Relaxed structures: I4/mmm ZrAl3(001) on Fm-3m Cu(100)

2 cells of ZrAl3(001) on 5 of Cu(100), with [110] along [01-3]; the film is strained by −0.1% and −0.1% in the plane and +0.2% along its normal. The learned potential PET-MAD placed the film on the substrate, for up to three pairs of terminations. DFT then relaxed up to 6 Å on each side of the interface, with the rest of the substrate held and the rest of the film rigid, and the same atoms of each slab alone.

The strained slab of I4/mmm ZrAl3(001) alone (24 Al and 8 Zr atoms), relaxed in r2SCAN+rVV10:
32
Lattice="2.5239 5.0479 0 -5.0479 2.5239 0 0 0 28" pbc="T T F"
Al -0.628 3.166 6.568
Al -3.152 4.428 6.568
Al 0.634 5.69 6.568
Al -1.89 6.952 6.568
Al 0.003 1.274 8.656
Zr -2.521 2.536 8.704
Zr 1.265 3.797 8.704
Al -1.259 5.059 8.656
Al -0.628 3.167 10.766
Al -3.152 4.429 10.766
Al 0.634 5.691 10.766
Al -1.89 6.952 10.766
Zr -2.521 2.536 12.8
Zr 1.265 3.797 12.8
Al 0.003 1.274 12.912
Al -1.259 5.059 12.912
Al -0.628 3.167 15.057
Al -3.152 4.428 15.057
Al 0.634 5.691 15.057
Al -1.89 6.952 15.057
Al -2.517 2.536 17.148
Al 1.269 3.798 17.148
Zr 0.008 1.274 17.317
Zr -1.254 5.06 17.317
Al -0.625 3.171 19.334
Al -3.149 4.432 19.334
Al 0.637 5.694 19.334
Al -1.887 6.956 19.334
Zr 0.003 1.276 21.289
Zr -1.259 5.062 21.289
Al -2.521 2.541 21.458
Al 1.265 3.803 21.458

The interface (24 Al, 35 Cu and 8 Zr atoms), relaxed in r2SCAN+rVV10:
67
Lattice="2.5239 5.0479 0 -5.0479 2.5239 0 0 0 40.96" pbc="T T F"
Cu -2.524 2.523 6.691
Cu 0 2.523 6.691
Cu -2.524 5.047 6.691
Cu 0 5.047 6.691
Cu -2.524 7.57 6.691
Cu -1.263 1.261 8.409
Cu -3.787 3.784 8.409
Cu -1.263 3.784 8.409
Cu 1.261 3.784 8.409
Cu -1.263 6.308 8.409
Cu 0.001 0.001 10.187
Cu -2.523 2.525 10.187
Cu 0.001 2.525 10.187
Cu -2.523 5.049 10.187
Cu 0.001 5.049 10.187
Cu -1.262 1.262 11.941
Cu -3.786 3.786 11.941
Cu -1.262 3.786 11.941
Cu 1.262 3.786 11.941
Cu -1.262 6.31 11.941
Cu -2.522 2.528 13.706
Cu -0.008 2.517 13.713
Cu -2.509 5.043 13.711
Cu 0.004 5.029 13.717
Cu -2.522 7.565 13.745
Cu -1.304 1.312 15.466
Cu 1.215 3.727 15.474
Cu -3.716 3.81 15.465
Cu -1.219 6.243 15.476
Cu -1.258 3.771 15.6
Cu 2.521 5.046 16.931
Cu 0.007 2.414 17.36
Cu -2.616 2.518 17.392
Cu 0.095 4.993 17.365
Cu -2.47 5.121 17.387
Zr -1.202 3.678 19.527
Al -3.738 4.9 19.526
Al 0.077 6.195 19.534
Zr -2.461 7.414 19.462
Al -0.58 1.75 21.555
Al -3.099 3.034 21.562
Al 0.704 4.268 21.56
Al -1.816 5.553 21.567
Zr -1.197 3.649 23.601
Zr -2.459 7.438 23.601
Al -3.72 4.912 23.733
Al 0.064 6.173 23.732
Al -0.566 1.756 25.852
Al -3.09 3.018 25.852
Al 0.696 4.28 25.852
Al -1.828 5.542 25.852
Al -1.197 3.649 27.997
Al -2.459 7.435 27.997
Zr -3.721 4.911 28.109
Zr 0.065 6.173 28.109
Al -0.57 1.755 30.128
Al -3.099 3.017 30.128
Al 0.687 4.279 30.128
Al -1.832 5.541 30.128
Zr -3.726 4.91 32.165
Zr 0.06 6.173 32.165
Al -1.204 3.648 32.258
Al -2.466 7.434 32.258
Al -0.572 1.756 34.366
Al -3.096 3.018 34.365
Al 0.69 4.28 34.365
Al -1.833 5.541 34.366

The strained slab of I4/mmm ZrAl3(001) alone (24 Al and 8 Zr atoms), relaxed in r2SCAN+rVV10:
32
Lattice="2.5239 5.0479 0 -5.0479 2.5239 0 0 0 28" pbc="T T F"
Al -3.704 4.866 6.497
Al 0.082 6.128 6.497
Zr -1.18 3.604 6.691
Zr -2.442 7.39 6.691
Al -0.549 1.711 8.644
Al -3.073 2.973 8.644
Al 0.713 4.235 8.644
Al -1.811 5.497 8.644
Zr -1.181 3.603 10.688
Zr -2.443 7.389 10.688
Al -3.705 4.865 10.818
Al 0.081 6.127 10.818
Al -0.55 1.71 12.944
Al -3.074 2.972 12.944
Al 0.712 4.233 12.944
Al -1.812 5.495 12.944
Al -1.181 3.602 15.089
Al -2.443 7.388 15.089
Zr -3.705 4.864 15.201
Zr 0.081 6.127 15.201
Al -0.553 1.708 17.22
Al -3.082 2.97 17.22
Al 0.704 4.232 17.22
Al -1.815 5.494 17.22
Al -1.188 3.602 19.35
Zr -3.709 4.864 19.256
Zr 0.077 6.126 19.256
Al -2.449 7.388 19.35
Al -0.555 1.709 21.458
Al -3.08 2.971 21.457
Al 0.706 4.233 21.457
Al -1.817 5.495 21.458
